Triclinic Pd4Au7 from first principles

The starting structure is a guess, made by putting other elements into another crystal's structure, and relaxing or resizing it with learned potentials.

Method
Structure relaxed by r2SCAN in the program VASP. Also run on that structure: OFR2 (VASP). Relaxed separately: PBEsol (VASP) and the machine-learned potential SevenNet-l3i5.

Computing times, on virtual CPUs of a shared Intel Xeon server
Method | k-points | One run
r2SCAN (VASP) | 6×6×4 | not given
r2SCAN (GPAW) | 6×6×4 | 10 min on 8 CPUs
PBEsol (VASP) | 6×6×4 | not given
OFR2 (VASP) | 6×6×4 | not given
SevenNet-l3i5 | n/a | under 1 s on 1 CPU
One run is the wall time to compute the 11-atom cell from scratch, at fixed geometry with those k-points, plus any analysis of its bands, orbitals and charges, which differs between methods.

OFR2 is an orbital-free form of r2SCAN, made for metals, which takes the density's Laplacian in place of the kinetic energy density. The density of states is a broadened average over interpolated bands, and can be 20% or more from the value at the Fermi level itself.

Structure
The crystal is triclinic, P-1 (No. 2), with a = 4.945 Å, b = 4.966 Å, c = 7.578 Å, α = 90.2°, β = 96.0°, γ = 99.8°. Its sites are Pd 2i (0.182, 0.363, 0.727), 2i (0.544, 0.092, 0.182); Au 1a (0, 0, 0), 2i (0.086, 0.182, 0.361), 2i (0.277, 0.550, 0.090), 2i (0.635, 0.272, 0.546).

Stability
At 0 K, SevenNet-l3i5 finds no imaginary vibration in a supercell of 44 atoms.

Properties
Method | Formation energy (eV/atom) | Volume per atom (Å³) | Bulk modulus (GPa) | Density of states within 0.4 eV of E_F (states/eV per atom)
r2SCAN | −0.106 | 16.58 | n/a | 0.41
PBEsol | −0.089 | 16.03 | n/a | 0.49
SevenNet-l3i5 | −0.087 | 17.08 | 144 | n/a
OFR2 | n/a | n/a | n/a | 0.47

It has no band gap in r2SCAN, and the states at the Fermi level are mainly Pd d and Au d.